Relaxed structures from a DFT study of tBuOH adsorbed on Ru(0001), with a full layer of H in fcc hollows

They can include metastable forms and reference structures, such as a clean host or a free molecule. Learned potentials proposed many of the starting structures, and made any amorphous part.

A slab (C4H26ORu64), relaxed in r2SCAN+rVV10 with the first 32 atoms held:
95
Lattice="10.788 0 0 -5.394 9.3427 0 0 0 28" pbc="T T F"
Ru 0 1.557 5
Ru 2.697 1.557 5
Ru 5.394 1.557 5
Ru 8.091 1.557 5
Ru -1.349 3.893 5
Ru 1.349 3.893 5
Ru 4.045 3.893 5
Ru 6.743 3.893 5
Ru -2.697 6.229 5
Ru 0 6.229 5
Ru 2.697 6.229 5
Ru 5.394 6.229 5
Ru -4.045 8.564 5
Ru -1.349 8.564 5
Ru 1.349 8.564 5
Ru 4.045 8.564 5
Ru 1.349 0.779 7.126
Ru 4.045 0.779 7.126
Ru 6.743 0.779 7.126
Ru 9.44 0.779 7.126
Ru 0 3.114 7.126
Ru 2.697 3.114 7.126
Ru 5.394 3.114 7.126
Ru 8.091 3.114 7.126
Ru -1.349 5.45 7.126
Ru 1.349 5.45 7.126
Ru 4.045 5.45 7.126
Ru 6.743 5.45 7.126
Ru -2.697 7.786 7.126
Ru 0 7.786 7.126
Ru 2.697 7.786 7.126
Ru 5.394 7.786 7.126
Ru 0.007 1.554 9.238
Ru 2.7 1.554 9.238
Ru 5.399 1.556 9.228
Ru 8.096 1.556 9.229
Ru -1.344 3.89 9.23
Ru 1.354 3.891 9.233
Ru 4.051 3.889 9.23
Ru 6.748 3.891 9.236
Ru -2.693 6.225 9.228
Ru 0.005 6.225 9.231
Ru 2.703 6.226 9.232
Ru 5.4 6.225 9.228
Ru -4.041 8.563 9.237
Ru -1.343 8.561 9.233
Ru 1.354 8.562 9.232
Ru 4.05 8.561 9.234
Ru 1.356 0.777 11.344
Ru 4.055 0.775 11.334
Ru 6.75 0.776 11.335
Ru 9.445 0.777 11.336
Ru 0.007 3.109 11.339
Ru 2.704 3.111 11.338
Ru 5.401 3.109 11.337
Ru 8.101 3.108 11.337
Ru -1.342 5.446 11.335
Ru 1.356 5.447 11.337
Ru 4.053 5.446 11.335
Ru 6.75 5.446 11.336
Ru -2.688 7.781 11.338
Ru 0.009 7.781 11.336
Ru 2.704 7.781 11.337
Ru 5.401 7.781 11.34
H -1.329 2.327 12.38
H 4.048 2.328 12.373
H 6.752 2.331 12.374
H 1.355 2.378 12.362
H -2.688 4.665 12.372
H 0.009 4.668 12.373
H 2.709 4.669 12.372
H 5.405 4.663 12.373
H -4.036 7.017 12.38
H -1.339 7.003 12.374
H 1.358 7.002 12.375
H 4.058 7.001 12.374
H -2.644 9.309 12.355
H 0.016 9.335 12.37
H 2.702 9.338 12.371
H 5.353 9.306 12.356
O 1.224 0.58 14.449
H -4.154 8.958 14.417
H 3.903 0.79 14.495
H 2.52 2.853 14.56
C 3.444 0.44 15.422
H -1.972 8.688 15.399
C 2.046 2.523 15.488
H 1.026 2.909 15.509
C 2.036 1.006 15.566
H 4.075 0.747 16.258
H 2.6 2.945 16.328
C 1.382 0.526 16.857
H 0.364 0.91 16.928
H -4.052 8.776 16.883
H 1.947 0.862 17.729

A slab (C4H26ORu64), relaxed in r2SCAN+rVV10 with the first 32 atoms held:
95
Lattice="10.788 0 0 -5.394 9.3427 0 0 0 28" pbc="T T F"
Ru 0 1.557 5
Ru 2.697 1.557 5
Ru 5.394 1.557 5
Ru 8.091 1.557 5
Ru -1.349 3.893 5
Ru 1.349 3.893 5
Ru 4.045 3.893 5
Ru 6.743 3.893 5
Ru -2.697 6.229 5
Ru 0 6.229 5
Ru 2.697 6.229 5
Ru 5.394 6.229 5
Ru -4.045 8.564 5
Ru -1.349 8.564 5
Ru 1.349 8.564 5
Ru 4.045 8.564 5
Ru 1.349 0.779 7.126
Ru 4.045 0.779 7.126
Ru 6.743 0.779 7.126
Ru 9.44 0.779 7.126
Ru 0 3.114 7.126
Ru 2.697 3.114 7.126
Ru 5.394 3.114 7.126
Ru 8.091 3.114 7.126
Ru -1.349 5.45 7.126
Ru 1.349 5.45 7.126
Ru 4.045 5.45 7.126
Ru 6.743 5.45 7.126
Ru -2.697 7.786 7.126
Ru 0 7.786 7.126
Ru 2.697 7.786 7.126
Ru 5.394 7.786 7.126
Ru 0.007 1.554 9.237
Ru 2.7 1.553 9.237
Ru 5.399 1.556 9.23
Ru 8.096 1.556 9.229
Ru -1.344 3.89 9.229
Ru 1.354 3.891 9.233
Ru 4.051 3.89 9.229
Ru 6.748 3.891 9.235
Ru -2.693 6.226 9.229
Ru 0.005 6.226 9.232
Ru 2.703 6.226 9.232
Ru 5.4 6.226 9.229
Ru -4.04 8.563 9.237
Ru -1.343 8.561 9.232
Ru 1.354 8.562 9.232
Ru 4.051 8.561 9.234
Ru 1.354 0.775 11.344
Ru 4.056 0.775 11.336
Ru 6.751 0.776 11.335
Ru 9.446 0.775 11.337
Ru 0.008 3.111 11.338
Ru 2.704 3.112 11.337
Ru 5.402 3.11 11.337
Ru 8.101 3.109 11.337
Ru -1.342 5.445 11.335
Ru 1.356 5.447 11.337
Ru 4.054 5.446 11.336
Ru 6.75 5.447 11.337
Ru -2.69 7.782 11.339
Ru 0.009 7.781 11.336
Ru 2.705 7.781 11.337
Ru 5.401 7.782 11.338
H -1.332 2.325 12.376
H 4.054 2.323 12.368
H 6.754 2.332 12.373
H 1.359 2.373 12.358
H -2.687 4.664 12.373
H 0.008 4.67 12.371
H 2.708 4.668 12.373
H 5.405 4.665 12.374
H -4.03 7.017 12.379
H -1.341 7 12.373
H 1.358 7.001 12.374
H 4.055 6.999 12.373
H -2.644 9.313 12.36
H 0.013 9.338 12.373
H 2.705 9.338 12.372
H 5.355 9.312 12.359
O 1.193 0.544 14.473
H 2.775 2.718 14.479
H -3.497 9.227 14.482
H 0.306 2.994 14.553
H 3.571 1.416 15.377
C 2.757 2.147 15.409
C 0.267 2.447 15.498
C 1.411 1.45 15.577
H -0.691 1.928 15.555
H 2.948 2.83 16.239
H 0.33 3.165 16.317
C 1.363 0.656 16.877
H -3.226 9.259 16.905
H 0.41 0.134 16.964
H 1.484 1.314 17.741

A slab (C4H26ORu64), relaxed in r2SCAN+rVV10 with the first 32 atoms held:
95
Lattice="10.788 0 0 -5.394 9.3427 0 0 0 28" pbc="T T F"
Ru 0 1.557 5
Ru 2.697 1.557 5
Ru 5.394 1.557 5
Ru 8.091 1.557 5
Ru -1.349 3.893 5
Ru 1.349 3.893 5
Ru 4.045 3.893 5
Ru 6.743 3.893 5
Ru -2.697 6.229 5
Ru 0 6.229 5
Ru 2.697 6.229 5
Ru 5.394 6.229 5
Ru -4.045 8.564 5
Ru -1.349 8.564 5
Ru 1.349 8.564 5
Ru 4.045 8.564 5
Ru 1.349 0.779 7.126
Ru 4.045 0.779 7.126
Ru 6.743 0.779 7.126
Ru 9.44 0.779 7.126
Ru 0 3.114 7.126
Ru 2.697 3.114 7.126
Ru 5.394 3.114 7.126
Ru 8.091 3.114 7.126
Ru -1.349 5.45 7.126
Ru 1.349 5.45 7.126
Ru 4.045 5.45 7.126
Ru 6.743 5.45 7.126
Ru -2.697 7.786 7.126
Ru 0 7.786 7.126
Ru 2.697 7.786 7.126
Ru 5.394 7.786 7.126
Ru 0.006 1.554 9.237
Ru 2.7 1.554 9.238
Ru 5.399 1.556 9.229
Ru 8.096 1.555 9.229
Ru -1.345 3.89 9.229
Ru 1.354 3.891 9.233
Ru 4.051 3.889 9.229
Ru 6.747 3.89 9.235
Ru -2.693 6.225 9.23
Ru 0.005 6.225 9.232
Ru 2.703 6.226 9.232
Ru 5.4 6.225 9.229
Ru -4.04 8.563 9.237
Ru -1.343 8.561 9.232
Ru 1.354 8.562 9.232
Ru 4.05 8.561 9.233
Ru 1.354 0.776 11.343
Ru 4.053 0.775 11.339
Ru 6.75 0.776 11.335
Ru 9.447 0.774 11.337
Ru 0.008 3.111 11.337
Ru 2.703 3.11 11.339
Ru 5.4 3.11 11.337
Ru 8.1 3.109 11.337
Ru -1.342 5.445 11.335
Ru 1.356 5.446 11.337
Ru 4.053 5.445 11.336
Ru 6.75 5.446 11.337
Ru -2.689 7.779 11.336
Ru 0.008 7.781 11.336
Ru 2.704 7.781 11.337
Ru 5.401 7.781 11.337
H -1.332 2.329 12.373
H 4.046 2.32 12.378
H 6.755 2.331 12.373
H 1.355 2.381 12.363
H -2.688 4.664 12.373
H 0.009 4.667 12.373
H 2.709 4.668 12.373
H 5.405 4.666 12.374
H -4.031 7.009 12.372
H -1.338 6.998 12.373
H 1.359 7.003 12.374
H 4.053 6.998 12.372
H -2.644 9.311 12.358
H 0.011 9.339 12.373
H 2.703 9.336 12.372
H 5.368 9.317 12.358
H 2.377 0.555 14.524
H 9.68 0.802 14.511
O 1.501 0.957 14.495
H 5.527 7.99 14.493
C 6.009 8.247 15.438
C 10.149 1.078 15.459
H -0.538 2.164 15.488
H -3.788 7.784 15.453
C 0.723 0.417 15.586
H 9.494 0.763 16.272
H 5.424 7.817 16.254
C 1.396 0.793 16.901
H 2.391 0.345 16.965
H 1.499 1.876 16.975
H 0.813 0.436 17.753

A slab (C4H26ORu64), relaxed in r2SCAN+rVV10 with the first 32 atoms held:
95
Lattice="10.788 0 0 -5.394 9.3427 0 0 0 28" pbc="T T F"
Ru 0 1.557 5
Ru 2.697 1.557 5
Ru 5.394 1.557 5
Ru 8.091 1.557 5
Ru -1.349 3.893 5
Ru 1.349 3.893 5
Ru 4.045 3.893 5
Ru 6.743 3.893 5
Ru -2.697 6.229 5
Ru 0 6.229 5
Ru 2.697 6.229 5
Ru 5.394 6.229 5
Ru -4.045 8.564 5
Ru -1.349 8.564 5
Ru 1.349 8.564 5
Ru 4.045 8.564 5
Ru 1.349 0.779 7.126
Ru 4.045 0.779 7.126
Ru 6.743 0.779 7.126
Ru 9.44 0.779 7.126
Ru 0 3.114 7.126
Ru 2.697 3.114 7.126
Ru 5.394 3.114 7.126
Ru 8.091 3.114 7.126
Ru -1.349 5.45 7.126
Ru 1.349 5.45 7.126
Ru 4.045 5.45 7.126
Ru 6.743 5.45 7.126
Ru -2.697 7.786 7.126
Ru 0 7.786 7.126
Ru 2.697 7.786 7.126
Ru 5.394 7.786 7.126
Ru 0.005 1.554 9.231
Ru 2.702 1.555 9.232
Ru 5.399 1.555 9.232
Ru 8.096 1.555 9.233
Ru -1.344 3.89 9.232
Ru 1.354 3.89 9.232
Ru 4.051 3.89 9.233
Ru 6.747 3.89 9.233
Ru -2.692 6.226 9.232
Ru 0.005 6.225 9.23
Ru 2.702 6.226 9.232
Ru 5.399 6.226 9.233
Ru -4.041 8.562 9.233
Ru -1.344 8.562 9.23
Ru 1.354 8.562 9.232
Ru 4.051 8.561 9.233
Ru 1.356 0.775 11.338
Ru 4.051 0.777 11.335
Ru 6.752 0.777 11.337
Ru 9.447 0.775 11.337
Ru 0.008 3.11 11.338
Ru 2.705 3.11 11.338
Ru 5.402 3.109 11.338
Ru 8.098 3.11 11.338
Ru -1.341 5.445 11.336
Ru 1.357 5.442 11.335
Ru 4.053 5.447 11.338
Ru 6.75 5.446 11.338
Ru -2.69 7.781 11.337
Ru 0.007 7.781 11.336
Ru 2.708 7.782 11.337
Ru 5.401 7.781 11.338
H -1.338 2.33 12.373
H 1.358 2.329 12.374
H 4.056 2.329 12.375
H 6.753 2.331 12.376
H -2.685 4.667 12.374
H 0.009 4.663 12.372
H 2.706 4.667 12.375
H 5.404 4.666 12.373
H -4.033 7.003 12.374
H -1.337 7.003 12.37
H 1.354 6.996 12.361
H 4.057 7.001 12.376
H -5.384 9.337 12.373
H -2.689 9.337 12.372
H 0.003 9.335 12.362
H 2.715 9.342 12.369
H 1.167 8.451 13.984
H 0.044 6.353 14.598
H -1.207 8.523 14.597
O 1.49 8.633 14.875
C 0.435 6.576 15.596
C -0.819 8.751 15.594
H 4.669 0.491 15.687
H 1.42 6.114 15.69
C 0.537 8.084 15.804
H -0.237 6.122 16.327
H -1.549 8.397 16.326
C 1.099 8.408 17.178
H 6.593 0.145 17.296
H 2.084 7.955 17.297
H 0.441 8.029 17.961

A slab (C4H26ORu64), relaxed in rev-vdW-DF2 with the first 32 atoms held:
95
Lattice="10.8452 0 0 -5.4226 9.3922 0 0 0 28.1484" pbc="T T F"
Ru 0 1.565 5.027
Ru 2.711 1.565 5.027
Ru 5.423 1.565 5.027
Ru 8.134 1.565 5.027
Ru -1.356 3.914 5.027
Ru 1.356 3.914 5.027
Ru 4.066 3.914 5.027
Ru 6.779 3.914 5.027
Ru -2.711 6.262 5.027
Ru 0 6.262 5.027
Ru 2.711 6.262 5.027
Ru 5.423 6.262 5.027
Ru -4.066 8.609 5.027
Ru -1.356 8.609 5.027
Ru 1.356 8.609 5.027
Ru 4.066 8.609 5.027
Ru 1.356 0.783 7.164
Ru 4.066 0.783 7.164
Ru 6.779 0.783 7.164
Ru 9.49 0.783 7.164
Ru 0 3.131 7.164
Ru 2.711 3.131 7.164
Ru 5.423 3.131 7.164
Ru 8.134 3.131 7.164
Ru -1.356 5.479 7.164
Ru 1.356 5.479 7.164
Ru 4.066 5.479 7.164
Ru 6.779 5.479 7.164
Ru -2.711 7.827 7.164
Ru 0 7.827 7.164
Ru 2.711 7.827 7.164
Ru 5.423 7.827 7.164
Ru 0.007 1.562 9.285
Ru 2.715 1.562 9.284
Ru 5.428 1.564 9.277
Ru 8.139 1.564 9.278
Ru -1.351 3.91 9.279
Ru 1.361 3.911 9.281
Ru 4.072 3.91 9.279
Ru 6.783 3.911 9.284
Ru -2.707 6.258 9.277
Ru 0.005 6.258 9.28
Ru 2.717 6.259 9.28
Ru 5.428 6.258 9.277
Ru -4.062 8.608 9.284
Ru -1.35 8.607 9.28
Ru 1.361 8.607 9.281
Ru 4.072 8.607 9.282
Ru 1.362 0.78 11.4
Ru 4.075 0.779 11.392
Ru 6.785 0.78 11.394
Ru 9.496 0.78 11.395
Ru 0.007 3.126 11.397
Ru 2.717 3.127 11.396
Ru 5.429 3.126 11.396
Ru 8.143 3.125 11.396
Ru -1.349 5.475 11.395
Ru 1.362 5.476 11.396
Ru 4.074 5.475 11.395
Ru 6.785 5.475 11.395
Ru -2.704 7.823 11.396
Ru 0.008 7.823 11.395
Ru 2.717 7.822 11.396
Ru 5.429 7.823 11.397
H -1.339 2.341 12.446
H 4.069 2.343 12.439
H 6.787 2.343 12.442
H 1.363 2.376 12.434
H -2.702 4.69 12.44
H 0.008 4.692 12.44
H 2.721 4.691 12.44
H 5.433 4.689 12.44
H -1.348 7.041 12.442
H 1.364 7.039 12.442
H 4.078 7.039 12.441
H -4.057 7.052 12.446
H -2.669 9.366 12.426
H 0.013 9.386 12.439
H 2.717 9.388 12.439
H 5.392 9.366 12.429
H -4.038 8.883 14.545
O 1.25 0.455 14.608
H 3.893 0.997 14.601
H 2.249 2.879 14.748
C 3.502 0.575 15.538
H -1.8 8.872 15.498
C 2.032 0.954 15.725
C 1.846 2.467 15.685
H 0.778 2.722 15.744
H 4.114 0.952 16.371
H 2.37 2.942 16.527
C 1.473 0.363 17.021
H -3.849 8.658 17.021
H 0.408 0.614 17.124
H 2.014 0.751 17.897

A slab (C4H26ORu64), relaxed in vdW-DF2 with the first 32 atoms held:
95
Lattice="11.1785 0 0 -5.5893 9.6809 0 0 0 29.0136" pbc="T T F"
Ru 0 1.613 5.181
Ru 2.795 1.613 5.181
Ru 5.589 1.613 5.181
Ru 8.384 1.613 5.181
Ru -1.398 4.034 5.181
Ru 1.398 4.034 5.181
Ru 4.191 4.034 5.181
Ru 6.987 4.034 5.181
Ru -2.795 6.455 5.181
Ru 0 6.455 5.181
Ru 2.795 6.455 5.181
Ru 5.589 6.455 5.181
Ru -4.191 8.874 5.181
Ru -1.398 8.874 5.181
Ru 1.398 8.874 5.181
Ru 4.191 8.874 5.181
Ru 1.398 0.807 7.384
Ru 4.191 0.807 7.384
Ru 6.987 0.807 7.384
Ru 9.782 0.807 7.384
Ru 0 3.227 7.384
Ru 2.795 3.227 7.384
Ru 5.589 3.227 7.384
Ru 8.384 3.227 7.384
Ru -1.398 5.647 7.384
Ru 1.398 5.647 7.384
Ru 4.191 5.647 7.384
Ru 6.987 5.647 7.384
Ru -2.795 8.068 7.384
Ru 0 8.068 7.384
Ru 2.795 8.068 7.384
Ru 5.589 8.068 7.384
Ru 0.006 1.61 9.569
Ru 2.799 1.61 9.569
Ru 5.595 1.611 9.563
Ru 8.389 1.611 9.564
Ru -1.393 4.03 9.564
Ru 1.403 4.031 9.566
Ru 4.198 4.03 9.563
Ru 6.992 4.031 9.569
Ru -2.79 6.45 9.563
Ru 0.005 6.45 9.566
Ru 2.801 6.451 9.566
Ru 5.596 6.45 9.563
Ru -4.186 8.872 9.569
Ru -1.392 8.871 9.566
Ru 1.403 8.871 9.566
Ru 4.197 8.871 9.567
Ru 1.403 0.804 11.748
Ru 4.2 0.803 11.744
Ru 6.992 0.804 11.746
Ru 9.786 0.805 11.747
Ru 0.006 3.223 11.747
Ru 2.801 3.224 11.746
Ru 5.594 3.222 11.747
Ru 8.393 3.221 11.747
Ru -1.392 5.643 11.746
Ru 1.404 5.644 11.747
Ru 4.198 5.643 11.746
Ru 6.993 5.645 11.746
Ru -2.788 8.064 11.748
Ru 0.007 8.063 11.747
Ru 2.8 8.063 11.746
Ru 5.595 8.063 11.748
H -1.384 2.415 12.775
H 4.191 2.414 12.77
H 6.992 2.418 12.769
H 1.403 2.45 12.756
H -2.789 4.836 12.768
H 0.005 4.838 12.769
H 2.802 4.837 12.769
H 5.596 4.835 12.769
H -4.186 7.269 12.776
H -1.392 7.258 12.771
H 1.403 7.257 12.771
H 4.2 7.257 12.77
H -2.76 9.658 12.755
H 0.008 9.677 12.769
H 2.797 9.678 12.768
H 5.561 9.655 12.754
O 1.197 0.588 15.082
H 3.857 1.128 15.121
H 2.196 3.034 15.149
H -4.288 9.302 15.09
C 3.453 0.754 16.064
C 1.781 2.669 16.09
H 0.719 2.922 16.119
H -2.021 9.347 16.079
C 1.97 1.149 16.212
H 4.047 1.167 16.883
H 2.286 3.181 16.913
C 1.377 0.614 17.53
H 0.319 0.871 17.6
H -4.116 9.207 17.582
H 1.899 1.04 18.391
